Relaxed structures from a DFT study of these cases:
- a 2-atom Nb cluster on W(110)
- a single Nb adatom on W(110)
- a 3-atom Nb cluster on W(110)
- a 4-atom Nb cluster on W(110)
- a 5-atom Nb cluster on W(110)
- a 6-atom Nb cluster on W(110)

They can include metastable forms and reference structures, such as a clean host or a free molecule. Learned potentials proposed many of the starting structures, and made any amorphous part.

A slab (Nb4W96), relaxed in r2SCAN+rVV10 with the first 48 atoms held:
100
Lattice="10.9521 -7.7443 0 7.3014 10.3257 0 0 0 25.2" pbc="T T F"
W 7.301 -5.163 2
W 10.039 -5.163 2
W 3.651 -2.581 2
W 6.389 -2.581 2
W 9.127 -2.581 2
W 11.865 -2.581 2
W 0 0 2
W 2.738 0 2
W 5.476 0 2
W 8.214 0 2
W 10.952 0 2
W 13.69 0 2
W 1.825 2.581 2
W 4.563 2.581 2
W 7.301 2.581 2
W 10.039 2.581 2
W 12.778 2.581 2
W 15.516 2.581 2
W 3.651 5.163 2
W 6.389 5.163 2
W 9.127 5.163 2
W 11.865 5.163 2
W 5.476 7.744 2
W 8.214 7.744 2
W 9.127 -6.454 4.236
W 5.476 -3.872 4.236
W 8.214 -3.872 4.236
W 10.952 -3.872 4.236
W 1.825 -1.291 4.236
W 4.563 -1.291 4.236
W 7.301 -1.291 4.236
W 10.039 -1.291 4.236
W 12.778 -1.291 4.236
W 0.913 1.291 4.236
W 3.651 1.291 4.236
W 6.389 1.291 4.236
W 9.127 1.291 4.236
W 11.865 1.291 4.236
W 14.603 1.291 4.236
W 2.738 3.872 4.236
W 5.476 3.872 4.236
W 8.214 3.872 4.236
W 10.952 3.872 4.236
W 13.69 3.872 4.236
W 4.563 6.454 4.236
W 7.301 6.454 4.236
W 10.039 6.454 4.236
W 6.389 9.035 4.236
W 10.03 -5.17 6.48
W 12.775 -5.161 6.488
W 6.385 -2.598 6.457
W 9.128 -2.582 6.459
W 11.868 -2.57 6.48
W 0.003 0 6.485
W 2.739 0 6.485
W 5.476 0 6.479
W 8.228 0.009 6.457
W 10.968 0.021 6.464
W 13.696 -0.001 6.484
W 4.564 2.58 6.485
W 7.299 2.588 6.484
W 10.04 2.593 6.478
W 12.782 2.578 6.493
W 15.519 2.577 6.484
W 14.588 5.141 6.464
W 3.652 5.161 6.485
W 6.386 5.163 6.481
W 9.12 5.168 6.482
W 11.854 5.159 6.477
W 5.477 7.744 6.481
W 8.213 7.747 6.481
W 10.945 7.744 6.484
W 1.825 -1.284 8.646
W 7.296 -1.287 8.648
W 3.663 1.282 8.648
W 9.128 1.322 8.643
W 11.866 1.279 8.643
W 14.612 1.284 8.643
W 5.47 3.87 8.646
W 10.945 3.877 8.641
W 13.701 3.875 8.643
W 4.565 6.448 8.647
W 12.748 6.442 8.643
W 7.296 6.457 8.64
W 6.394 9.035 8.647
W 9.15 -6.458 8.66
W 8.206 -3.897 8.705
W 10.979 -3.891 8.675
W 4.566 -1.288 8.68
W 10.06 -1.274 8.705
W 12.79 -1.311 8.66
W 0.924 1.292 8.667
W 6.387 1.288 8.68
W 2.741 3.861 8.667
W 8.202 3.88 8.657
W 10.028 6.462 8.657
Nb 9.682 -2.974 10.829
Nb 6.689 -2.748 10.773
Nb 8.471 -0.227 10.773
Nb 8.256 -1.966 12.449

A slab (Nb4W96), relaxed in RPBE with the first 48 atoms held:
100
Lattice="11.0765 -7.8323 0 7.3843 10.443 0 0 0 25.4863" pbc="T T F"
W 7.384 -5.222 2.023
W 10.153 -5.222 2.023
W 3.692 -2.61 2.023
W 6.462 -2.61 2.023
W 9.231 -2.61 2.023
W 12 -2.61 2.023
W 0 0 2.023
W 2.769 0 2.023
W 5.538 0 2.023
W 8.307 0 2.023
W 11.076 0 2.023
W 13.846 0 2.023
W 1.846 2.61 2.023
W 4.615 2.61 2.023
W 7.384 2.61 2.023
W 10.153 2.61 2.023
W 12.923 2.61 2.023
W 15.692 2.61 2.023
W 3.693 5.222 2.023
W 6.462 5.222 2.023
W 9.231 5.222 2.023
W 12 5.222 2.023
W 5.538 7.832 2.023
W 8.307 7.832 2.023
W 9.231 -6.527 4.284
W 5.538 -3.916 4.284
W 8.307 -3.916 4.284
W 11.076 -3.916 4.284
W 1.846 -1.306 4.284
W 4.615 -1.306 4.284
W 7.384 -1.306 4.284
W 10.153 -1.306 4.284
W 12.923 -1.306 4.284
W 0.923 1.306 4.284
W 3.692 1.306 4.284
W 6.462 1.306 4.284
W 9.231 1.306 4.284
W 12 1.306 4.284
W 14.769 1.306 4.284
W 2.769 3.916 4.284
W 5.538 3.916 4.284
W 8.307 3.916 4.284
W 11.076 3.916 4.284
W 13.846 3.916 4.284
W 4.615 6.527 4.284
W 7.384 6.527 4.284
W 10.153 6.527 4.284
W 6.462 9.138 4.284
W 11.084 -7.813 6.546
W 7.399 -5.208 6.546
W 10.163 -5.208 6.54
W 11.99 -2.624 6.54
W 14.754 -2.624 6.546
W 11.069 -0.019 6.546
W 13.841 -0.006 6.539
W 12.923 2.611 6.549
W 15.696 2.617 6.539
W 5.538 7.832 6.549
W 6.456 -2.608 6.555
W 9.222 -2.605 6.56
W 2.773 -0.004 6.555
W 5.538 0 6.55
W 8.303 0.004 6.555
W 1.855 2.605 6.56
W 4.62 2.608 6.555
W 7.386 2.613 6.551
W 10.153 2.606 6.561
W 6.457 5.22 6.561
W 9.23 5.222 6.555
W 12.004 5.223 6.561
W 8.307 7.837 6.561
W 11.075 7.83 6.551
W 9.24 -6.514 8.746
W 8.289 -3.908 8.729
W 11.076 -3.916 8.706
W 4.617 -1.303 8.734
W 7.369 -1.295 8.735
W 10.14 -1.291 8.729
W 12.913 -1.318 8.746
W 0.937 1.291 8.729
W 3.707 1.295 8.735
W 6.46 1.303 8.734
W 9.223 1.314 8.739
W 2.787 3.908 8.729
W 5.549 3.913 8.739
W 8.312 3.922 8.747
W 10.149 6.521 8.747
W 12.912 6.53 8.739
W 9.237 9.129 8.739
W 11.991 1.304 8.821
W 14.769 1.305 8.773
W 11.047 3.937 8.772
W 13.844 3.925 8.821
W 4.617 6.518 8.821
W 7.414 6.506 8.772
W 6.47 9.139 8.821
Nb 13.854 0.014 10.897
Nb 16.609 0.006 10.885
Nb 12.928 2.605 10.885
Nb 15.684 2.597 10.897

A slab (Nb4W96), relaxed in PBEsol with the first 48 atoms held:
100
Lattice="10.9275 -7.7269 0 7.285 10.3025 0 0 0 25.1433" pbc="T T F"
W 7.285 -5.151 1.995
W 10.017 -5.151 1.995
W 3.643 -2.575 1.995
W 6.375 -2.575 1.995
W 9.106 -2.575 1.995
W 11.838 -2.575 1.995
W 0 0 1.995
W 2.732 0 1.995
W 5.464 0 1.995
W 8.195 0 1.995
W 10.927 0 1.995
W 13.659 0 1.995
W 1.821 2.575 1.995
W 4.553 2.575 1.995
W 7.285 2.575 1.995
W 10.017 2.575 1.995
W 12.749 2.575 1.995
W 15.481 2.575 1.995
W 3.643 5.151 1.995
W 6.375 5.151 1.995
W 9.106 5.151 1.995
W 11.838 5.151 1.995
W 5.464 7.727 1.995
W 8.195 7.727 1.995
W 9.106 -6.439 4.227
W 5.464 -3.863 4.227
W 8.195 -3.863 4.227
W 10.927 -3.863 4.227
W 1.821 -1.288 4.227
W 4.553 -1.288 4.227
W 7.285 -1.288 4.227
W 10.017 -1.288 4.227
W 12.749 -1.288 4.227
W 0.911 1.288 4.227
W 3.643 1.288 4.227
W 6.375 1.288 4.227
W 9.106 1.288 4.227
W 11.838 1.288 4.227
W 14.57 1.288 4.227
W 2.732 3.863 4.227
W 5.464 3.863 4.227
W 8.195 3.863 4.227
W 10.927 3.863 4.227
W 13.659 3.863 4.227
W 4.553 6.439 4.227
W 7.285 6.44 4.227
W 10.017 6.44 4.227
W 6.375 9.015 4.227
W 13.655 -0.005 6.447
W 15.485 2.581 6.447
W 10.934 -7.711 6.456
W 7.298 -5.14 6.455
W 10.025 -5.139 6.451
W 6.369 -2.573 6.463
W 9.098 -2.57 6.47
W 11.83 -2.588 6.451
W 14.557 -2.587 6.456
W 2.736 -0.004 6.463
W 5.464 0 6.458
W 8.192 0.004 6.463
W 10.921 -0.016 6.455
W 1.829 2.57 6.47
W 4.558 2.573 6.463
W 7.287 2.578 6.46
W 10.015 2.573 6.468
W 12.746 2.577 6.456
W 6.372 5.149 6.468
W 9.106 5.151 6.464
W 11.84 5.154 6.468
W 5.466 7.725 6.456
W 8.197 7.73 6.468
W 10.926 7.725 6.46
W 9.117 -6.424 8.625
W 8.178 -3.854 8.614
W 10.928 -3.863 8.593
W 4.556 -1.283 8.614
W 7.272 -1.278 8.619
W 10.002 -1.274 8.614
W 12.738 -1.303 8.625
W 0.926 1.274 8.614
W 3.656 1.278 8.619
W 6.371 1.283 8.614
W 9.098 1.296 8.623
W 14.57 1.288 8.638
W 2.75 3.854 8.614
W 5.474 3.859 8.622
W 8.198 3.867 8.631
W 10.014 6.435 8.631
W 12.738 6.444 8.622
W 9.114 9.006 8.623
W 11.827 1.285 8.694
W 10.897 3.885 8.653
W 13.658 3.874 8.694
W 4.554 6.428 8.694
W 7.315 6.418 8.653
W 6.385 9.018 8.694
Nb 13.671 0.018 10.74
Nb 16.376 0.012 10.728
Nb 12.764 2.563 10.728
Nb 15.469 2.558 10.74

A slab (Nb4W96), relaxed in RPBE with the first 48 atoms held:
100
Lattice="11.0765 -7.8323 0 7.3843 10.443 0 0 0 25.4863" pbc="T T F"
W 7.384 -5.222 2.023
W 10.153 -5.222 2.023
W 3.692 -2.61 2.023
W 6.462 -2.61 2.023
W 9.231 -2.61 2.023
W 12 -2.61 2.023
W 0 0 2.023
W 2.769 0 2.023
W 5.538 0 2.023
W 8.307 0 2.023
W 11.076 0 2.023
W 13.846 0 2.023
W 1.846 2.61 2.023
W 4.615 2.61 2.023
W 7.384 2.61 2.023
W 10.153 2.61 2.023
W 12.923 2.61 2.023
W 15.692 2.61 2.023
W 3.693 5.222 2.023
W 6.462 5.222 2.023
W 9.231 5.222 2.023
W 12 5.222 2.023
W 5.538 7.832 2.023
W 8.307 7.832 2.023
W 9.231 -6.527 4.284
W 5.538 -3.916 4.284
W 8.307 -3.916 4.284
W 11.076 -3.916 4.284
W 1.846 -1.306 4.284
W 4.615 -1.306 4.284
W 7.384 -1.306 4.284
W 10.153 -1.306 4.284
W 12.923 -1.306 4.284
W 0.923 1.306 4.284
W 3.692 1.306 4.284
W 6.462 1.306 4.284
W 9.231 1.306 4.284
W 12 1.306 4.284
W 14.769 1.306 4.284
W 2.769 3.916 4.284
W 5.538 3.916 4.284
W 8.307 3.916 4.284
W 11.076 3.916 4.284
W 13.846 3.916 4.284
W 4.615 6.527 4.284
W 7.384 6.527 4.284
W 10.153 6.527 4.284
W 6.462 9.138 4.284
W 6.458 -2.629 6.53
W 9.23 -2.611 6.537
W 8.323 0.009 6.53
W 11.092 0.02 6.537
W 10.154 2.623 6.548
W 11.989 5.217 6.548
W 14.755 5.201 6.537
W 10.142 -5.226 6.554
W 12.92 -5.219 6.561
W 12 -2.598 6.554
W 0.003 0 6.558
W 2.772 -0.001 6.559
W 5.54 -0.001 6.553
W 13.851 -0.002 6.556
W 4.617 2.608 6.559
W 7.382 2.617 6.557
W 12.928 2.607 6.564
W 15.696 2.606 6.556
W 3.693 5.219 6.558
W 6.458 5.221 6.554
W 9.223 5.226 6.553
W 5.539 7.832 6.553
W 8.307 7.835 6.554
W 11.07 7.832 6.557
W 9.252 -6.531 8.75
W 1.846 -1.301 8.738
W 7.376 -1.299 8.748
W 12.934 -1.324 8.75
W 3.705 1.296 8.74
W 9.233 1.337 8.735
W 12.002 1.293 8.731
W 14.778 1.299 8.733
W 5.534 3.915 8.738
W 8.297 3.925 8.747
W 11.07 3.921 8.728
W 13.858 3.918 8.731
W 4.618 6.523 8.737
W 7.38 6.53 8.731
W 10.142 6.534 8.747
W 12.894 6.514 8.735
W 6.466 9.137 8.737
W 8.298 -3.94 8.811
W 11.101 -3.934 8.769
W 4.615 -1.306 8.773
W 10.172 -1.289 8.811
W 0.933 1.306 8.755
W 6.462 1.305 8.773
W 2.772 3.906 8.755
Nb 6.769 -2.765 10.895
Nb 8.556 -0.238 10.895
Nb 9.784 -3.002 10.963
Nb 8.349 -1.988 12.616

A slab (Nb4W96), relaxed in PBEsol with the first 48 atoms held:
100
Lattice="10.9275 -7.7269 0 7.285 10.3025 0 0 0 25.1433" pbc="T T F"
W 7.285 -5.151 1.995
W 10.017 -5.151 1.995
W 3.643 -2.575 1.995
W 6.375 -2.575 1.995
W 9.106 -2.575 1.995
W 11.838 -2.575 1.995
W 0 0 1.995
W 2.732 0 1.995
W 5.464 0 1.995
W 8.195 0 1.995
W 10.927 0 1.995
W 13.659 0 1.995
W 1.821 2.575 1.995
W 4.553 2.575 1.995
W 7.285 2.575 1.995
W 10.017 2.575 1.995
W 12.749 2.575 1.995
W 15.481 2.575 1.995
W 3.643 5.151 1.995
W 6.375 5.151 1.995
W 9.106 5.151 1.995
W 11.838 5.151 1.995
W 5.464 7.727 1.995
W 8.195 7.727 1.995
W 9.106 -6.439 4.227
W 5.464 -3.863 4.227
W 8.195 -3.863 4.227
W 10.927 -3.863 4.227
W 1.821 -1.288 4.227
W 4.553 -1.288 4.227
W 7.285 -1.288 4.227
W 10.017 -1.288 4.227
W 12.749 -1.288 4.227
W 0.911 1.288 4.227
W 3.643 1.288 4.227
W 6.375 1.288 4.227
W 9.106 1.288 4.227
W 11.838 1.288 4.227
W 14.57 1.288 4.227
W 2.732 3.863 4.227
W 5.464 3.863 4.227
W 8.195 3.863 4.227
W 10.927 3.863 4.227
W 13.659 3.863 4.227
W 4.553 6.439 4.227
W 7.285 6.44 4.227
W 10.017 6.44 4.227
W 6.375 9.015 4.227
W 6.37 -2.593 6.438
W 9.108 -2.577 6.444
W 8.21 0.009 6.438
W 10.942 0.019 6.446
W 14.557 5.131 6.446
W 10.007 -5.156 6.462
W 12.747 -5.15 6.469
W 11.84 -2.564 6.462
W 0.004 0 6.466
W 2.734 -0.001 6.467
W 5.463 0 6.461
W 13.665 -0.003 6.465
W 4.555 2.574 6.467
W 7.283 2.582 6.466
W 10.017 2.587 6.457
W 12.754 2.572 6.474
W 15.485 2.572 6.465
W 3.643 5.148 6.466
W 11.827 5.147 6.457
W 6.371 5.15 6.461
W 9.1 5.156 6.462
W 5.464 7.726 6.461
W 8.195 7.73 6.462
W 10.92 7.727 6.466
W 9.127 -6.444 8.633
W 10.957 -3.884 8.649
W 1.82 -1.284 8.621
W 7.276 -1.281 8.614
W 12.761 -1.306 8.633
W 0.922 1.286 8.638
W 3.654 1.28 8.623
W 9.107 1.321 8.618
W 11.841 1.275 8.616
W 14.578 1.282 8.617
W 2.737 3.853 8.638
W 5.46 3.863 8.621
W 8.185 3.873 8.63
W 10.921 3.868 8.611
W 13.672 3.865 8.616
W 4.556 6.437 8.619
W 7.281 6.442 8.613
W 10.004 6.446 8.63
W 12.718 6.428 8.618
W 6.378 9.013 8.62
W 8.187 -3.887 8.685
W 4.553 -1.287 8.656
W 10.036 -1.271 8.685
W 6.374 1.288 8.656
Nb 6.671 -2.723 10.73
Nb 8.433 -0.231 10.73
Nb 9.646 -2.957 10.797
Nb 8.223 -1.951 12.411

A slab (Nb5W96, net moment 0.7 μB), relaxed in r2SCAN+rVV10 with the first 48 atoms held:
101
Lattice="10.9521 -7.7443 0 7.3014 10.3257 0 0 0 25.2" pbc="T T F"
W 7.301 -5.163 2
W 10.039 -5.163 2
W 3.651 -2.581 2
W 6.389 -2.581 2
W 9.127 -2.581 2
W 11.865 -2.581 2
W 0 0 2
W 2.738 0 2
W 5.476 0 2
W 8.214 0 2
W 10.952 0 2
W 13.69 0 2
W 1.825 2.581 2
W 4.563 2.581 2
W 7.301 2.581 2
W 10.039 2.581 2
W 12.778 2.581 2
W 15.516 2.581 2
W 3.651 5.163 2
W 6.389 5.163 2
W 9.127 5.163 2
W 11.865 5.163 2
W 5.476 7.744 2
W 8.214 7.744 2
W 9.127 -6.454 4.236
W 5.476 -3.872 4.236
W 8.214 -3.872 4.236
W 10.952 -3.872 4.236
W 1.825 -1.291 4.236
W 4.563 -1.291 4.236
W 7.301 -1.291 4.236
W 10.039 -1.291 4.236
W 12.778 -1.291 4.236
W 0.913 1.291 4.236
W 3.651 1.291 4.236
W 6.389 1.291 4.236
W 9.127 1.291 4.236
W 11.865 1.291 4.236
W 14.603 1.291 4.236
W 2.738 3.872 4.236
W 5.476 3.872 4.236
W 8.214 3.872 4.236
W 10.952 3.872 4.236
W 13.69 3.872 4.236
W 4.563 6.454 4.236
W 7.301 6.454 4.236
W 10.039 6.454 4.236
W 6.389 9.035 4.236
W 7.304 -5.155 6.462
W 10.048 -5.151 6.482
W 3.653 -2.583 6.488
W 6.399 -2.565 6.471
W 9.132 -2.567 6.469
W 11.865 -2.602 6.471
W 0.01 0.003 6.484
W 2.74 -0.003 6.478
W 5.472 0.004 6.483
W 8.205 0.008 6.487
W 10.944 -0.017 6.472
W 13.682 -0.006 6.457
W 1.831 2.575 6.481
W 4.565 2.582 6.479
W 7.296 2.584 6.484
W 10.034 2.563 6.477
W 12.768 2.578 6.464
W 15.526 2.596 6.454
W 3.648 5.154 6.481
W 6.383 5.17 6.489
W 9.124 5.158 6.489
W 11.861 5.16 6.478
W 5.479 7.747 6.484
W 8.214 7.741 6.485
W 8.22 -3.86 8.641
W 10.976 -3.88 8.635
W 7.274 -1.281 8.638
W 10.022 -1.287 8.623
W 0.918 1.277 8.649
W 3.656 1.283 8.643
W 9.11 1.311 8.641
W 14.624 1.303 8.646
W 2.762 3.862 8.649
W 5.476 3.883 8.649
W 9.148 -6.45 8.701
W 5.479 -3.865 8.72
W 4.549 -1.295 8.651
W 12.767 -1.304 8.65
W 15.497 -1.288 8.725
W 6.372 1.304 8.651
W 11.856 1.262 8.703
W 8.205 3.884 8.651
W 10.937 3.858 8.716
W 13.692 3.872 8.68
W 7.299 6.46 8.666
W 10.016 6.456 8.692
W 6.428 9.033 8.689
W 9.135 9.026 8.652
Nb 13.813 -0.021 10.682
Nb 7.315 -5.145 10.766
Nb 15.514 2.485 10.781
Nb 12.78 2.603 10.846
Nb 11.889 5.172 10.769

A slab (Nb5W96), relaxed in r2SCAN+rVV10 with the first 48 atoms held:
101
Lattice="10.9521 -7.7443 0 7.3014 10.3257 0 0 0 25.2" pbc="T T F"
W 7.301 -5.163 2
W 10.039 -5.163 2
W 3.651 -2.581 2
W 6.389 -2.581 2
W 9.127 -2.581 2
W 11.865 -2.581 2
W 0 0 2
W 2.738 0 2
W 5.476 0 2
W 8.214 0 2
W 10.952 0 2
W 13.69 0 2
W 1.825 2.581 2
W 4.563 2.581 2
W 7.301 2.581 2
W 10.039 2.581 2
W 12.778 2.581 2
W 15.516 2.581 2
W 3.651 5.163 2
W 6.389 5.163 2
W 9.127 5.163 2
W 11.865 5.163 2
W 5.476 7.744 2
W 8.214 7.744 2
W 9.127 -6.454 4.236
W 5.476 -3.872 4.236
W 8.214 -3.872 4.236
W 10.952 -3.872 4.236
W 1.825 -1.291 4.236
W 4.563 -1.291 4.236
W 7.301 -1.291 4.236
W 10.039 -1.291 4.236
W 12.778 -1.291 4.236
W 0.913 1.291 4.236
W 3.651 1.291 4.236
W 6.389 1.291 4.236
W 9.127 1.291 4.236
W 11.865 1.291 4.236
W 14.603 1.291 4.236
W 2.738 3.872 4.236
W 5.476 3.872 4.236
W 8.214 3.872 4.236
W 10.952 3.872 4.236
W 13.69 3.872 4.236
W 4.563 6.454 4.236
W 7.301 6.454 4.236
W 10.039 6.454 4.236
W 6.389 9.035 4.236
W 10.039 -5.169 6.484
W 12.772 -5.157 6.494
W 6.393 -2.584 6.469
W 9.125 -2.583 6.472
W 11.866 -2.574 6.481
W 14.598 -2.579 6.481
W 2.737 0.001 6.477
W 5.48 0.007 6.465
W 8.226 0.018 6.48
W 10.967 0.011 6.463
W 13.697 -0.001 6.48
W 16.426 0 6.48
W 4.576 2.598 6.476
W 7.308 2.592 6.474
W 10.04 2.581 6.487
W 12.785 2.576 6.485
W 15.518 2.577 6.48
W 11.846 5.147 6.468
W 14.588 5.146 6.47
W 6.379 5.168 6.489
W 9.116 5.153 6.471
W 8.21 7.73 6.474
W 10.949 7.74 6.47
W 7.304 10.322 6.487
W 12.783 -1.312 8.646
W 15.503 -1.284 8.643
W 11.873 1.264 8.624
W 14.609 1.283 8.646
W 17.339 1.3 8.643
W 5.453 3.88 8.641
W 8.208 3.878 8.624
W 10.966 3.868 8.632
W 13.703 3.861 8.634
W 7.294 6.473 8.641
W 9.152 -6.46 8.663
W 11.839 -6.436 8.692
W 8.219 -3.923 8.683
W 10.924 -3.879 8.735
W 13.655 -3.87 8.657
W 1.838 -1.288 8.732
W 4.579 -1.288 8.684
W 7.31 -1.278 8.737
W 10.027 -1.278 8.663
W 3.651 1.306 8.718
W 6.392 1.311 8.658
W 9.128 1.299 8.653
W 10.027 6.445 8.654
W 12.78 6.426 8.708
Nb 9.122 -2.528 10.682
Nb 6.447 -2.678 10.809
Nb 3.687 -2.566 10.771
Nb 2.751 0.034 10.774
Nb 5.443 -0.004 10.791

A slab (Nb5W96), relaxed in r2SCAN+rVV10 with the first 48 atoms held:
101
Lattice="10.9521 -7.7443 0 7.3014 10.3257 0 0 0 25.2" pbc="T T F"
W 7.301 -5.163 2
W 10.039 -5.163 2
W 3.651 -2.581 2
W 6.389 -2.581 2
W 9.127 -2.581 2
W 11.865 -2.581 2
W 0 0 2
W 2.738 0 2
W 5.476 0 2
W 8.214 0 2
W 10.952 0 2
W 13.69 0 2
W 1.825 2.581 2
W 4.563 2.581 2
W 7.301 2.581 2
W 10.039 2.581 2
W 12.778 2.581 2
W 15.516 2.581 2
W 3.651 5.163 2
W 6.389 5.163 2
W 9.127 5.163 2
W 11.865 5.163 2
W 5.476 7.744 2
W 8.214 7.744 2
W 9.127 -6.454 4.236
W 5.476 -3.872 4.236
W 8.214 -3.872 4.236
W 10.952 -3.872 4.236
W 1.825 -1.291 4.236
W 4.563 -1.291 4.236
W 7.301 -1.291 4.236
W 10.039 -1.291 4.236
W 12.778 -1.291 4.236
W 0.913 1.291 4.236
W 3.651 1.291 4.236
W 6.389 1.291 4.236
W 9.127 1.291 4.236
W 11.865 1.291 4.236
W 14.603 1.291 4.236
W 2.738 3.872 4.236
W 5.476 3.872 4.236
W 8.214 3.872 4.236
W 10.952 3.872 4.236
W 13.69 3.872 4.236
W 4.563 6.454 4.236
W 7.301 6.454 4.236
W 10.039 6.454 4.236
W 6.389 9.035 4.236
W 2.722 -0.022 6.445
W 8.229 7.766 6.445
W 10.936 -7.733 6.484
W 7.301 -5.163 6.477
W 10.031 -5.155 6.48
W 12.765 -5.17 6.467
W 3.667 -2.593 6.484
W 6.398 -2.586 6.48
W 9.13 -2.577 6.483
W 11.867 -2.588 6.491
W 5.473 -0.014 6.467
W 8.207 0 6.491
W 10.952 0 6.499
W 13.697 0 6.491
W 16.431 0.014 6.467
W 4.566 2.585 6.468
W 7.294 2.587 6.495
W 10.037 2.588 6.491
W 12.774 2.577 6.484
W 15.506 2.586 6.48
W 3.658 5.157 6.495
W 6.386 5.16 6.468
W 9.139 5.171 6.467
W 11.873 5.155 6.48
W 9.108 -6.441 8.643
W 11.831 -6.441 8.626
W 5.494 -3.885 8.643
W 8.219 -3.865 8.64
W 1.825 -1.29 8.602
W 4.587 -1.318 8.626
W 3.609 1.231 8.565
W 17.317 1.319 8.626
W 13.685 3.865 8.64
W 10.074 6.441 8.626
W 7.343 6.513 8.565
W 10.951 -3.849 8.664
W 7.324 -1.284 8.664
W 10.049 -1.277 8.669
W 12.781 -1.293 8.71
W 6.369 1.273 8.736
W 9.123 1.293 8.71
W 11.855 1.277 8.669
W 14.581 1.284 8.664
W 2.728 3.848 8.736
W 10.953 3.849 8.664
W 8.224 3.896 8.736
W 4.583 6.471 8.736
W 5.476 3.872 8.82
Nb 4.281 2.183 10.739
Nb 6.671 5.562 10.739
Nb 14.504 -2.511 10.807
Nb 7.4 2.512 10.806
Nb 5.476 3.873 11.964

A slab (Nb5W96), relaxed in RPBE with the first 48 atoms held:
101
Lattice="11.0765 -7.8323 0 7.3843 10.443 0 0 0 25.4863" pbc="T T F"
W 7.384 -5.222 2.023
W 10.153 -5.222 2.023
W 3.692 -2.61 2.023
W 6.462 -2.61 2.023
W 9.231 -2.61 2.023
W 12 -2.61 2.023
W 0 0 2.023
W 2.769 0 2.023
W 5.538 0 2.023
W 8.307 0 2.023
W 11.076 0 2.023
W 13.846 0 2.023
W 1.846 2.61 2.023
W 4.615 2.61 2.023
W 7.384 2.61 2.023
W 10.153 2.61 2.023
W 12.923 2.61 2.023
W 15.692 2.61 2.023
W 3.693 5.222 2.023
W 6.462 5.222 2.023
W 9.231 5.222 2.023
W 12 5.222 2.023
W 5.538 7.832 2.023
W 8.307 7.832 2.023
W 9.231 -6.527 4.284
W 5.538 -3.916 4.284
W 8.307 -3.916 4.284
W 11.076 -3.916 4.284
W 1.846 -1.306 4.284
W 4.615 -1.306 4.284
W 7.384 -1.306 4.284
W 10.153 -1.306 4.284
W 12.923 -1.306 4.284
W 0.923 1.306 4.284
W 3.692 1.306 4.284
W 6.462 1.306 4.284
W 9.231 1.306 4.284
W 12 1.306 4.284
W 14.769 1.306 4.284
W 2.769 3.916 4.284
W 5.538 3.916 4.284
W 8.307 3.916 4.284
W 11.076 3.916 4.284
W 13.846 3.916 4.284
W 4.615 6.527 4.284
W 7.384 6.527 4.284
W 10.153 6.527 4.284
W 6.462 9.138 4.284
W 7.388 -5.213 6.535
W 6.473 -2.595 6.543
W 9.236 -2.596 6.54
W 11.999 -2.632 6.542
W 11.069 -0.019 6.544
W 13.836 -0.006 6.53
W 12.914 2.606 6.538
W 15.701 2.628 6.528
W 10.161 -5.208 6.555
W 3.696 -2.614 6.561
W 0.008 0.005 6.558
W 2.771 -0.004 6.55
W 5.534 0.004 6.555
W 8.299 0.008 6.56
W 16.616 0.005 6.559
W 1.852 2.604 6.554
W 4.617 2.612 6.551
W 7.379 2.614 6.557
W 10.149 2.591 6.55
W 3.689 5.213 6.554
W 6.455 5.23 6.562
W 9.229 5.216 6.564
W 11.998 5.216 6.554
W 8.307 7.828 6.559
W 8.31 -3.908 8.74
W 11.098 -3.924 8.721
W 1.856 -1.312 8.742
W 4.604 -1.308 8.741
W 7.357 -1.295 8.727
W 10.136 -1.304 8.712
W 12.912 -1.317 8.748
W 0.927 1.295 8.74
W 3.7 1.3 8.733
W 6.443 1.319 8.742
W 9.214 1.323 8.73
W 14.792 1.318 8.75
W 2.793 3.905 8.74
W 5.536 3.926 8.739
W 8.298 3.925 8.741
W 9.252 -6.524 8.801
W 5.54 -3.908 8.819
W 15.672 -1.305 8.818
W 11.992 1.276 8.802
W 11.063 3.905 8.816
W 13.846 3.915 8.781
W 7.381 6.533 8.756
W 10.127 6.53 8.784
W 6.504 9.137 8.78
Nb 13.965 -0.019 10.796
Nb 7.387 -5.209 10.887
Nb 15.676 2.524 10.902
Nb 12.033 5.23 10.889
Nb 12.928 2.631 10.962
